Relaxed structures from a DFT study of N2 on Se's site in free-standing monolayer 2H-WSe2

They can include metastable forms and reference structures, such as a clean host or a free molecule. Learned potentials proposed many of the starting structures, and made any amorphous part.

A slab (N2Se71W36, charge +2), relaxed in r2SCAN+rVV10:
109
Lattice="19.7951 0 0 -9.8975 17.143 0 0 0 19" pbc="T T F"
Se 0.033 1.885 7.797
Se 6.605 1.903 7.839
Se 9.891 1.902 7.828
Se 13.172 1.897 7.823
Se 16.455 1.88 7.801
Se -1.648 4.81 7.802
Se 8.237 4.768 7.839
Se 11.529 4.768 7.821
Se 14.828 4.772 7.809
Se -3.305 7.644 7.823
Se 9.883 7.627 7.837
Se 13.182 7.631 7.821
Se -4.95 10.483 7.828
Se -1.639 10.477 7.842
Se 11.536 10.482 7.838
Se -6.594 13.328 7.838
Se -3.289 13.329 7.837
Se 0.014 13.325 7.847
Se -4.933 16.181 7.833
Se -1.641 16.184 7.837
Se 1.654 16.18 7.842
Se 3.312 1.903 7.863
Se 1.645 4.727 7.893
Se 4.939 4.766 7.86
Se 0.013 7.631 7.851
Se 3.3 7.601 7.874
Se 6.591 7.622 7.858
Se 1.664 10.469 7.863
Se 4.954 10.473 7.868
Se 8.242 10.481 7.857
Se 3.312 13.324 7.862
Se 6.614 13.341 7.874
Se 9.888 13.339 7.859
Se -8.24 16.18 7.863
Se 4.944 16.172 7.851
Se 8.275 16.212 7.892
W 9.902 0.001 9.502
W 13.196 0.002 9.507
W 16.485 0.002 9.512
W 4.973 2.859 9.521
W 8.253 2.859 9.502
W 11.536 2.863 9.49
W 14.822 2.864 9.479
W 18.06 2.906 9.459
W -0.007 5.722 9.513
W 3.292 5.69 9.546
W 6.596 5.713 9.521
W 9.891 5.719 9.499
W 13.185 5.721 9.482
W 16.477 5.731 9.479
W -1.652 8.57 9.507
W 1.653 8.563 9.533
W 4.949 8.565 9.535
W 8.246 8.572 9.519
W 11.539 8.574 9.499
W 14.835 8.578 9.49
W -3.298 11.424 9.502
W 0.006 11.424 9.518
W 3.307 11.424 9.533
W 6.604 11.431 9.534
W 9.897 11.431 9.52
W 13.197 11.423 9.501
W -4.939 14.28 9.504
W -1.641 14.28 9.506
W 1.657 14.282 9.518
W 4.957 14.287 9.533
W 8.265 14.304 9.546
W 11.558 14.264 9.52
W -6.569 17.125 9.515
W -3.29 17.137 9.504
W 0.075 0.021 9.554
W 1.669 2.781 9.555
N -0.396 2.133 10.563
N 0.555 1.584 11.061
Se 14.827 4.772 11.147
Se 3.376 1.881 11.192
Se 6.626 1.896 11.176
Se 9.901 1.908 11.167
Se 13.18 1.917 11.159
Se 16.445 1.918 11.154
Se 1.621 4.711 11.202
Se -1.687 4.798 11.154
Se 4.962 4.754 11.2
Se 8.256 4.76 11.175
Se 11.544 4.767 11.158
Se -3.318 7.627 11.159
Se -0.01 7.62 11.188
Se 3.298 7.606 11.203
Se 6.605 7.614 11.193
Se 9.901 7.617 11.175
Se 13.19 7.619 11.158
Se -4.95 10.471 11.167
Se -1.653 10.473 11.176
Se 1.65 10.474 11.195
Se 4.954 10.473 11.202
Se 8.255 10.472 11.193
Se 11.552 10.47 11.174
Se -6.578 13.313 11.176
Se -3.291 13.325 11.17
Se 0.003 13.332 11.182
Se 3.301 13.334 11.195
Se 6.608 13.341 11.203
Se 9.91 13.326 11.199
Se -8.189 16.135 11.192
Se -4.921 16.174 11.18
Se -1.639 16.187 11.17
Se 1.65 16.195 11.176
Se 4.943 16.198 11.188
Se 8.277 16.24 11.202

A slab (N2Se71W36, charge +2), relaxed in r2SCAN+rVV10:
109
Lattice="19.7951 0 0 -9.8975 17.143 0 0 0 19" pbc="T T F"
Se -0.006 1.907 7.575
Se 3.313 1.919 7.639
Se -8.255 16.171 7.64
Se 6.603 1.911 7.694
Se 9.898 1.909 7.705
Se 13.198 1.906 7.712
Se 16.507 1.915 7.715
Se -1.654 4.746 7.715
Se 1.655 4.759 7.668
Se 4.954 4.77 7.696
Se 8.252 4.766 7.707
Se 11.546 4.764 7.715
Se 14.842 4.763 7.701
Se -3.301 7.615 7.712
Se 0.004 7.621 7.699
Se 3.306 7.613 7.705
Se 6.602 7.62 7.709
Se 9.895 7.619 7.71
Se 13.193 7.617 7.715
Se -4.953 10.472 7.706
Se -1.65 10.476 7.703
Se 1.654 10.473 7.704
Se 4.952 10.474 7.708
Se 8.248 10.472 7.71
Se 11.544 10.469 7.707
Se -6.602 13.325 7.694
Se -3.299 13.328 7.694
Se 0.001 13.332 7.7
Se 3.304 13.33 7.704
Se 6.607 13.329 7.705
Se 9.892 13.323 7.696
Se -4.949 16.19 7.684
Se -1.645 16.191 7.694
Se 1.649 16.189 7.703
Se 4.949 16.185 7.699
Se 8.252 16.186 7.669
W 0.023 0.031 9.28
W 3.258 0.023 9.315
W 1.634 2.821 9.279
W 4.932 2.859 9.35
W 6.597 0.002 9.354
W 9.896 0.002 9.368
W -1.594 2.824 9.368
W 8.245 2.86 9.37
W 11.546 2.857 9.378
W 14.854 2.868 9.373
W 0.014 5.698 9.361
W 3.286 5.696 9.363
W 6.598 5.713 9.372
W 9.897 5.718 9.38
W 13.203 5.71 9.381
W 16.489 5.7 9.374
W -4.95 8.571 9.379
W -1.643 8.57 9.37
W 1.656 8.562 9.368
W 4.951 8.568 9.376
W 8.249 8.57 9.379
W 11.543 8.569 9.38
W -3.302 11.427 9.369
W 0.002 11.428 9.368
W 3.302 11.426 9.372
W 6.601 11.427 9.377
W 9.898 11.428 9.373
W 13.192 11.429 9.37
W -4.952 14.285 9.354
W -1.654 14.287 9.363
W 1.65 14.283 9.368
W 4.959 14.284 9.368
W 8.257 14.305 9.363
W 11.536 14.298 9.35
W 3.303 17.137 9.369
W 6.618 17.137 9.361
N 0.023 1.893 10.465
Se 3.248 1.905 10.993
Se 6.58 1.902 11.022
Se 9.891 1.903 11.04
Se 13.198 1.9 11.036
Se 16.492 1.87 11.023
Se 1.632 4.693 11.01
Se -1.622 4.781 11.023
Se 4.941 4.752 11.029
Se 8.244 4.759 11.043
Se 11.545 4.76 11.046
Se -3.295 7.618 11.036
Se 0.01 7.61 11.032
Se 3.298 7.601 11.035
Se 6.596 7.615 11.045
Se 13.196 7.62 11.046
Se -4.951 10.481 11.04
Se -1.648 10.477 11.036
Se 1.651 10.471 11.035
Se 4.949 10.475 11.043
Se 8.25 10.479 11.045
Se 11.546 10.48 11.043
Se -6.606 13.349 11.022
Se -3.306 13.34 11.029
Se -0.005 13.335 11.034
Se 3.303 13.334 11.035
Se 6.612 13.342 11.035
Se 9.901 13.344 11.029
Se -8.275 16.234 10.994
Se -4.984 16.21 10.998
Se -1.659 16.192 11.029
Se 1.648 16.187 11.035
Se 4.961 16.185 11.032
Se 8.298 16.239 11.01
Se 14.85 4.758 11.057
Se 9.895 7.62 11.051
N -0.608 2.256 11.425

A slab (N2Se71W36, net moment 2 μB), relaxed in r2SCAN+rVV10:
109
Lattice="19.7951 0 0 -9.8975 17.143 0 0 0 19" pbc="T T F"
Se 0.002 1.904 7.421
Se 3.303 1.909 7.543
Se 16.494 1.909 7.541
Se -1.654 4.761 7.541
Se 1.656 4.762 7.543
Se -8.249 16.185 7.544
Se 8.251 16.185 7.542
Se 6.597 1.906 7.587
Se 9.898 1.906 7.594
Se 13.199 1.906 7.584
Se 4.95 4.762 7.581
Se 8.248 4.761 7.596
Se 11.548 4.761 7.595
Se 14.846 4.761 7.58
Se -3.3 7.616 7.585
Se 0.001 7.622 7.572
Se 3.301 7.616 7.586
Se 6.599 7.618 7.596
Se 9.898 7.619 7.599
Se 13.197 7.619 7.595
Se -4.95 10.475 7.594
Se -1.65 10.476 7.589
Se 1.652 10.476 7.589
Se 4.951 10.474 7.594
Se 8.249 10.476 7.595
Se 11.548 10.476 7.596
Se -6.6 13.334 7.586
Se -3.299 13.332 7.59
Se 0 13.333 7.591
Se 3.3 13.332 7.589
Se 6.602 13.333 7.585
Se 9.899 13.332 7.581
Se -4.945 16.188 7.573
Se -1.649 16.191 7.59
Se 1.649 16.191 7.589
Se 4.946 16.188 7.571
W 3.283 0.009 9.215
W 6.591 0.001 9.248
W 13.205 0.001 9.247
W 16.513 0.009 9.213
W 0 0.065 9.161
W -1.591 2.823 9.159
W 1.593 2.824 9.162
W 4.928 2.854 9.238
W 14.868 2.853 9.236
W -3.286 5.697 9.236
W 0 5.694 9.214
W 3.287 5.697 9.238
W -1.646 8.563 9.247
W 1.648 8.563 9.247
W -8.255 14.305 9.238
W -4.954 14.292 9.248
W 4.955 14.291 9.247
W 8.257 14.305 9.237
W 9.898 0 9.256
W 8.243 2.856 9.258
W 11.554 2.856 9.257
W 6.593 5.71 9.257
W 9.898 5.712 9.262
W 13.203 5.71 9.256
W -4.944 8.566 9.257
W 4.946 8.566 9.258
W 8.248 8.572 9.262
W 11.549 8.572 9.262
W -6.599 11.434 9.258
W -3.299 11.427 9.256
W 0.001 11.426 9.255
W 3.301 11.428 9.256
W 6.601 11.433 9.257
W 9.898 11.435 9.257
W -1.651 14.286 9.255
W 1.652 14.286 9.254
N 0 1.904 10.318
Se 3.227 1.908 10.874
Se 6.576 1.905 10.913
Se 9.899 1.904 10.921
Se 13.221 1.905 10.911
Se 16.57 1.908 10.872
Se -1.616 4.697 10.873
Se 1.617 4.696 10.873
Se 14.866 4.75 10.909
Se 4.93 4.75 10.911
Se 8.243 4.758 10.924
Se 11.554 4.758 10.923
Se -3.287 7.598 10.911
Se 0.001 7.589 10.9
Se 3.289 7.598 10.912
Se 6.594 7.615 10.924
Se 9.899 7.618 10.927
Se 13.203 7.614 10.923
Se -4.948 10.475 10.921
Se -1.648 10.467 10.917
Se 1.65 10.467 10.917
Se 4.949 10.476 10.921
Se 8.249 10.482 10.924
Se 11.547 10.482 10.924
Se -3.305 13.337 10.918
Se 0.001 13.332 10.919
Se 3.307 13.338 10.917
Se -6.61 13.353 10.913
Se 6.611 13.353 10.911
Se 9.898 13.355 10.911
Se -4.974 16.205 10.902
Se -1.656 16.193 10.918
Se 1.658 16.193 10.917
Se 4.975 16.205 10.9
Se -8.288 16.252 10.873
Se 8.288 16.251 10.872
N -0.004 1.903 11.579

A slab (N2Se71W36), relaxed in r2SCAN+rVV10:
109
Lattice="19.7951 0 0 -9.8975 17.143 0 0 0 19" pbc="T T F"
Se -0.009 1.91 7.552
Se 3.32 1.904 7.639
Se -8.237 16.173 7.639
Se 6.606 1.905 7.694
Se 9.899 1.905 7.715
Se 13.192 1.901 7.711
Se 16.51 1.918 7.719
Se -1.654 4.743 7.719
Se 1.649 4.773 7.657
Se 4.95 4.767 7.697
Se 8.25 4.763 7.713
Se 11.55 4.762 7.719
Se 14.855 4.756 7.718
Se -3.298 7.625 7.711
Se -0.001 7.625 7.703
Se 3.301 7.617 7.71
Se 6.599 7.621 7.716
Se 9.898 7.619 7.72
Se 13.198 7.616 7.719
Se -4.948 10.474 7.715
Se -1.647 10.477 7.714
Se 1.653 10.476 7.714
Se 4.952 10.475 7.719
Se 8.247 10.475 7.716
Se 11.547 10.473 7.713
Se -6.595 13.327 7.694
Se -3.294 13.329 7.706
Se 0.004 13.331 7.714
Se 3.302 13.331 7.714
Se 6.601 13.333 7.711
Se 9.894 13.33 7.697
Se -4.938 16.184 7.682
Se -1.643 16.188 7.706
Se 1.65 16.188 7.714
Se 4.943 16.188 7.704
Se 8.237 16.185 7.657
W 0.002 0.041 9.26
W 3.286 0.008 9.315
W 1.615 2.834 9.26
W 4.938 2.851 9.343
W -8.248 14.298 9.343
W 6.595 0.001 9.359
W 13.198 -0.001 9.377
W -1.571 2.812 9.371
W 14.842 2.84 9.376
W 8.242 2.856 9.374
W 11.55 2.855 9.381
W -3.287 5.726 9.375
W 0.01 5.701 9.355
W 3.282 5.694 9.359
W 6.595 5.712 9.374
W 9.898 5.713 9.383
W 13.203 5.711 9.383
W -4.946 8.57 9.381
W -1.648 8.57 9.376
W 1.651 8.565 9.374
W 4.947 8.565 9.381
W 8.247 8.572 9.384
W 11.549 8.572 9.383
W -6.6 11.434 9.374
W -3.298 11.43 9.377
W 0.003 11.427 9.379
W 3.302 11.427 9.381
W 6.603 11.433 9.381
W 9.898 11.433 9.374
W -4.951 14.288 9.359
W -1.65 14.286 9.374
W 1.652 14.284 9.379
W 4.954 14.288 9.374
W 8.257 14.311 9.359
W -0.001 17.141 9.377
W 6.615 17.141 9.355
N 0.09 1.852 10.429
Se 3.236 1.908 10.976
Se 6.575 1.902 11.026
Se 9.891 1.904 11.042
Se 13.197 1.896 11.048
Se 16.513 1.889 11.014
Se 1.618 4.681 11.003
Se 4.933 4.744 11.022
Se -1.627 4.755 11.014
Se 8.241 4.758 11.042
Se 11.55 4.76 11.047
Se 14.863 4.752 11.04
Se -3.292 7.623 11.048
Se 0.006 7.601 11.033
Se 3.291 7.593 11.035
Se 6.595 7.612 11.045
Se 9.898 7.619 11.048
Se 13.2 7.617 11.047
Se -4.951 10.482 11.041
Se -1.648 10.476 11.043
Se 1.652 10.469 11.043
Se 4.952 10.474 11.045
Se 8.252 10.483 11.045
Se 11.547 10.485 11.042
Se -3.306 13.341 11.036
Se -0.001 13.334 11.042
Se 3.306 13.335 11.043
Se -6.607 13.354 11.026
Se 6.617 13.354 11.036
Se 9.906 13.357 11.023
Se -8.282 16.244 10.976
Se -4.976 16.206 11.007
Se -1.66 16.193 11.036
Se 1.651 16.189 11.043
Se 4.967 16.195 11.033
Se 8.303 16.258 11.003
N -0.514 2.201 11.448

A slab (N2Se71W36, net moment 2 μB), relaxed in r2SCAN+rVV10:
109
Lattice="19.7951 0 0 -9.8975 17.143 0 0 0 19" pbc="T T F"
Se 0.001 1.938 7.568
Se 3.302 1.899 7.702
Se 16.494 1.899 7.702
Se -1.665 4.799 7.667
Se 1.666 4.799 7.667
Se 4.953 4.764 7.73
Se 8.249 4.761 7.749
Se 11.547 4.761 7.749
Se 14.843 4.764 7.73
Se -3.306 7.637 7.719
Se 3.307 7.637 7.719
Se 6.601 7.619 7.741
Se 9.898 7.616 7.748
Se 13.196 7.619 7.741
Se 0.001 7.654 7.7
Se -4.951 10.485 7.741
Se -1.652 10.499 7.73
Se 1.653 10.499 7.73
Se 4.952 10.485 7.741
Se 8.247 10.472 7.749
Se 11.55 10.472 7.749
Se -6.592 13.335 7.738
Se -3.303 13.349 7.749
Se 3.304 13.349 7.748
Se 6.593 13.335 7.738
Se 9.898 13.316 7.747
Se 0.001 13.353 7.743
Se -4.967 16.199 7.749
Se 4.968 16.199 7.749
Se 6.591 1.91 7.751
Se 9.898 1.911 7.755
Se 13.206 1.91 7.751
Se -8.315 16.204 7.816
Se -1.654 16.204 7.751
Se 1.655 16.204 7.751
Se 8.316 16.204 7.816
W -1.609 2.884 9.297
W 1.61 2.884 9.297
W 0.001 5.727 9.338
W 3.283 0.02 9.411
W 6.586 0.007 9.414
W 9.898 0.009 9.417
W 13.211 0.007 9.414
W 16.513 0.02 9.411
W 4.917 2.862 9.397
W 8.241 2.861 9.417
W 11.555 2.861 9.417
W 14.879 2.862 9.397
W -3.29 5.725 9.374
W 3.291 5.725 9.374
W 6.593 5.715 9.405
W 9.898 5.714 9.415
W 13.203 5.715 9.405
W -4.945 8.574 9.4
W -1.649 8.582 9.381
W 1.65 8.582 9.381
W 4.946 8.574 9.4
W 8.246 8.567 9.411
W 11.55 8.567 9.411
W -6.595 11.433 9.411
W -3.299 11.437 9.404
W 0.001 11.441 9.399
W 3.3 11.437 9.404
W 6.596 11.433 9.411
W 9.898 11.419 9.415
W 8.244 14.231 9.421
W 11.552 14.231 9.421
W -4.958 14.294 9.415
W -1.65 14.298 9.412
W 1.651 14.298 9.412
W 4.959 14.294 9.415
W 0.001 0.217 9.483
N 0.001 2.098 10.388
Se 3.211 1.937 11.043
Se 16.586 1.937 11.043
Se -1.617 4.745 11.008
Se 1.618 4.745 11.008
Se 0.001 7.612 11.031
Se 6.569 1.917 11.072
Se 9.898 1.912 11.081
Se 13.227 1.917 11.072
Se 4.924 4.768 11.057
Se 8.24 4.766 11.078
Se 11.556 4.766 11.078
Se 14.873 4.768 11.057
Se -3.285 7.618 11.052
Se 3.286 7.618 11.052
Se 6.589 7.618 11.071
Se 9.898 7.618 11.078
Se 13.208 7.618 11.071
Se -4.943 10.475 11.069
Se -1.646 10.477 11.06
Se 1.647 10.477 11.06
Se 4.944 10.475 11.069
Se 8.243 10.469 11.077
Se 11.553 10.469 11.077
Se -6.586 13.325 11.093
Se -3.3 13.34 11.073
Se 0.001 13.34 11.073
Se 3.301 13.34 11.073
Se 6.587 13.325 11.093
Se 9.898 13.311 11.091
Se -8.258 16.172 11.06
Se -4.968 16.207 11.078
Se -1.656 16.201 11.079
Se 1.657 16.201 11.079
Se 4.969 16.207 11.078
Se 8.259 16.172 11.06
N 0.001 1.362 11.432

A slab (N2Se71W36, charge +1, net moment 1 μB), relaxed in r2SCAN+rVV10:
109
Lattice="19.7951 0 0 -9.8975 17.143 0 0 0 19" pbc="T T F"
Se -0.003 1.906 7.586
Se 3.314 1.911 7.672
Se 6.604 1.908 7.718
Se 9.899 1.907 7.734
Se 13.194 1.901 7.738
Se 1.65 4.769 7.697
Se 4.952 4.768 7.723
Se 8.25 4.765 7.734
Se 11.55 4.764 7.741
Se 14.851 4.759 7.742
Se -3.298 7.623 7.738
Se 0.003 7.624 7.728
Se 3.303 7.616 7.735
Se 6.601 7.62 7.738
Se 9.898 7.619 7.74
Se 13.196 7.616 7.741
Se -4.95 10.474 7.734
Se -1.647 10.476 7.734
Se 1.655 10.475 7.735
Se 4.953 10.473 7.74
Se 8.248 10.473 7.738
Se 11.545 10.472 7.735
Se -6.599 13.326 7.718
Se -3.296 13.329 7.724
Se 0.004 13.331 7.731
Se 3.303 13.329 7.735
Se 6.603 13.331 7.735
Se 9.894 13.328 7.723
Se -8.246 16.174 7.673
Se -4.939 16.185 7.702
Se -1.644 16.189 7.724
Se 1.651 16.188 7.734
Se 4.945 16.185 7.728
Se 8.242 16.186 7.697
Se 16.513 1.917 7.763
Se -1.652 4.74 7.763
W 0.015 0.035 9.307
W 3.288 0.006 9.343
W 1.627 2.826 9.306
W 6.594 0.002 9.38
W 9.897 0 9.396
W -1.563 2.807 9.421
W 4.94 2.855 9.374
W 8.244 2.857 9.396
W 11.546 2.857 9.404
W 14.838 2.854 9.407
W -3.3 5.722 9.407
W 0.012 5.711 9.388
W 3.289 5.695 9.389
W 6.596 5.712 9.399
W 9.897 5.714 9.405
W 13.202 5.711 9.409
W -4.949 8.572 9.404
W -1.645 8.57 9.4
W 1.653 8.567 9.398
W 4.95 8.566 9.404
W 8.249 8.571 9.406
W 11.547 8.571 9.405
W -6.601 11.432 9.396
W -3.3 11.429 9.396
W 0.003 11.427 9.399
W 3.303 11.426 9.403
W 6.603 11.43 9.404
W 9.898 11.431 9.399
W -8.251 14.294 9.375
W -4.953 14.289 9.38
W -1.65 14.286 9.392
W 1.652 14.283 9.399
W 4.954 14.285 9.399
W 8.259 14.304 9.39
W 3.302 17.139 9.4
W 6.608 17.134 9.389
N 0.112 1.84 10.429
Se 3.252 1.9 11.011
Se 6.581 1.901 11.049
Se 16.486 1.882 11.045
Se 1.63 4.696 11.036
Se -1.635 4.781 11.045
Se -6.604 13.349 11.05
Se -8.267 16.233 11.012
Se -4.97 16.203 11.032
Se 8.295 16.24 11.036
Se 9.89 1.903 11.064
Se 13.188 1.896 11.07
Se 4.94 4.747 11.054
Se 8.243 4.758 11.066
Se 11.546 4.76 11.072
Se 14.853 4.758 11.078
Se -3.296 7.63 11.07
Se 0.009 7.613 11.063
Se 3.296 7.599 11.062
Se 6.597 7.613 11.07
Se 9.898 7.619 11.072
Se 13.198 7.62 11.072
Se -4.951 10.483 11.064
Se -1.649 10.479 11.064
Se 1.652 10.472 11.066
Se 4.952 10.474 11.069
Se 8.252 10.479 11.07
Se 11.548 10.482 11.066
Se -3.306 13.341 11.054
Se -0.002 13.334 11.062
Se 3.303 13.333 11.066
Se 6.614 13.346 11.062
Se 9.905 13.348 11.054
Se -1.66 16.192 11.054
Se 1.648 16.188 11.064
Se 4.958 16.185 11.064
N -0.539 2.216 11.414

A slab (N2Se71W36, charge +1, net moment 1 μB), relaxed in r2SCAN+rVV10:
109
Lattice="19.7951 0 0 -9.8975 17.143 0 0 0 19" pbc="T T F"
Se 3.347 1.888 7.81
Se 6.622 1.898 7.804
Se 9.899 1.899 7.804
Se 13.176 1.898 7.806
Se 16.45 1.888 7.812
Se -1.666 4.763 7.822
Se 1.668 4.762 7.822
Se 4.957 4.774 7.82
Se 8.254 4.771 7.807
Se 11.544 4.771 7.808
Se 14.84 4.773 7.822
Se -3.302 7.623 7.834
Se 3.304 7.623 7.833
Se 6.603 7.631 7.821
Se 9.899 7.633 7.818
Se 13.195 7.631 7.822
Se -4.951 10.48 7.834
Se -1.647 10.462 7.837
Se 1.65 10.462 7.837
Se 4.954 10.48 7.834
Se 8.252 10.49 7.83
Se 11.546 10.49 7.83
Se -6.608 13.344 7.84
Se -3.298 13.322 7.831
Se 0.002 13.319 7.829
Se 3.301 13.323 7.831
Se 6.61 13.345 7.841
Se 9.898 13.351 7.846
Se -4.937 16.175 7.826
Se -1.645 16.177 7.817
Se 1.649 16.178 7.818
Se 4.939 16.175 7.828
Se 0.001 1.955 7.886
Se 0.001 7.591 7.856
Se -8.265 16.218 7.863
Se 8.266 16.219 7.864
W 6.611 -0.002 9.483
W 13.187 -0.001 9.485
W 1.76 2.876 9.493
W 4.99 2.856 9.477
W 8.261 2.861 9.471
W 11.537 2.861 9.472
W 14.806 2.856 9.48
W 18.037 2.877 9.495
W 0.001 5.666 9.513
W 3.309 5.719 9.498
W 6.611 5.721 9.481
W 9.899 5.721 9.477
W 13.187 5.722 9.482
W 16.489 5.719 9.5
W -1.654 8.56 9.507
W 1.657 8.56 9.506
W 4.956 8.572 9.496
W 8.252 8.58 9.49
W 11.546 8.58 9.49
W 14.841 8.573 9.497
W -6.601 11.435 9.5
W -3.297 11.422 9.5
W 0.001 11.418 9.501
W 3.3 11.422 9.5
W 6.603 11.435 9.5
W 9.899 11.438 9.502
W -8.25 14.298 9.518
W -4.944 14.281 9.499
W -1.647 14.279 9.491
W 1.65 14.279 9.492
W 4.946 14.281 9.501
W 8.253 14.299 9.52
W -6.573 17.138 9.499
W 0.001 17.14 9.479
W 6.576 17.138 9.501
W 0.001 0.021 9.558
N -0.608 1.805 10.813
N 0.61 1.805 10.812
Se 6.634 1.906 11.145
Se 9.898 1.905 11.142
Se 13.163 1.907 11.148
Se 4.973 4.764 11.149
Se 8.258 4.764 11.143
Se 11.539 4.764 11.144
Se 3.402 1.897 11.164
Se 16.396 1.898 11.166
Se -1.668 4.745 11.175
Se 1.671 4.744 11.174
Se 14.824 4.765 11.151
Se -3.309 7.619 11.17
Se 0.001 7.595 11.165
Se 3.312 7.618 11.169
Se 6.609 7.619 11.156
Se 9.899 7.621 11.152
Se 13.188 7.62 11.157
Se -4.951 10.476 11.164
Se -1.648 10.468 11.169
Se 1.651 10.467 11.169
Se 4.954 10.475 11.165
Se 8.251 10.478 11.164
Se 11.547 10.478 11.164
Se -6.593 13.335 11.171
Se -3.292 13.328 11.163
Se 0.001 13.328 11.16
Se 3.295 13.328 11.164
Se 6.596 13.335 11.172
Se 9.899 13.334 11.18
Se -8.23 16.199 11.194
Se -4.925 16.185 11.161
Se -1.641 16.189 11.15
Se 1.643 16.189 11.151
Se 4.928 16.185 11.164
Se 8.234 16.199 11.196

A slab (N2Se71W36, charge +1, net moment 1 μB), relaxed in HSE06:
109
Lattice="19.7233 0 0 -9.8616 17.0809 0 0 0 19" pbc="T T F"
Se -0.005 1.9 7.592
Se 3.299 1.904 7.673
Se 6.579 1.902 7.713
Se 9.863 1.9 7.726
Se 13.146 1.895 7.731
Se 1.644 4.75 7.696
Se 4.933 4.75 7.717
Se 8.221 4.748 7.727
Se 11.508 4.746 7.733
Se 14.798 4.741 7.734
Se -3.286 7.595 7.731
Se 0.003 7.597 7.721
Se 3.291 7.588 7.728
Se 6.577 7.593 7.73
Se 9.862 7.591 7.732
Se 13.149 7.588 7.733
Se -4.932 10.436 7.726
Se -1.641 10.438 7.727
Se 1.649 10.437 7.727
Se 4.935 10.436 7.732
Se 8.218 10.436 7.73
Se 11.504 10.435 7.727
Se -6.575 13.279 7.713
Se -3.284 13.281 7.718
Se 0.004 13.283 7.724
Se 3.291 13.281 7.727
Se 6.579 13.284 7.728
Se 9.858 13.28 7.717
Se -8.218 16.118 7.673
Se -4.922 16.127 7.698
Se -1.639 16.131 7.718
Se 1.645 16.13 7.727
Se 4.927 16.127 7.721
Se 8.214 16.129 7.696
Se 16.452 1.909 7.755
Se -1.646 4.725 7.755
W 0.014 0.037 9.307
W 3.277 0.006 9.339
W 1.619 2.816 9.307
W 6.57 0.002 9.371
W 9.861 0 9.386
W -1.564 2.801 9.411
W 4.922 2.845 9.367
W 8.214 2.847 9.385
W 11.504 2.847 9.393
W 14.787 2.843 9.396
W -3.287 5.7 9.396
W 0.011 5.692 9.38
W 3.278 5.676 9.38
W 6.572 5.692 9.388
W 9.862 5.693 9.394
W 13.155 5.69 9.398
W -4.931 8.541 9.393
W -1.639 8.54 9.39
W 1.647 8.537 9.388
W 4.932 8.535 9.393
W 8.219 8.54 9.395
W 11.506 8.54 9.394
W -6.577 11.39 9.385
W -3.288 11.388 9.386
W 0.003 11.386 9.388
W 3.291 11.385 9.391
W 6.579 11.389 9.393
W 9.862 11.39 9.388
W -8.221 14.243 9.367
W -4.935 14.237 9.371
W -1.644 14.234 9.382
W 1.646 14.232 9.388
W 4.936 14.233 9.388
W 8.229 14.251 9.38
W 3.29 17.077 9.39
W 6.582 17.072 9.38
N 0.106 1.837 10.432
Se 3.246 1.893 11.004
Se 6.559 1.895 11.037
Se 16.424 1.874 11.034
Se 1.627 4.686 11.026
Se 4.924 4.732 11.042
Se -1.629 4.767 11.034
Se 3.284 7.574 11.048
Se -1.643 10.441 11.05
Se -6.58 13.3 11.037
Se -3.293 13.292 11.041
Se -0.002 13.286 11.048
Se 6.588 13.296 11.048
Se 9.869 13.298 11.042
Se -4.95 16.143 11.022
Se -1.653 16.134 11.041
Se 1.641 16.13 11.05
Se -8.235 16.17 11.004
Se 8.261 16.175 11.026
Se 9.855 1.896 11.05
Se 13.141 1.89 11.056
Se 8.214 4.741 11.052
Se 11.505 4.743 11.057
Se 14.798 4.741 11.064
Se -3.284 7.603 11.056
Se 0.008 7.589 11.05
Se 6.574 7.587 11.055
Se 9.862 7.591 11.057
Se 13.15 7.592 11.057
Se -4.933 10.445 11.05
Se 1.646 10.436 11.051
Se 4.934 10.436 11.055
Se 8.222 10.441 11.055
Se 11.506 10.444 11.052
Se 3.291 13.284 11.051
Se 4.937 16.126 11.05
N -0.542 2.211 11.408
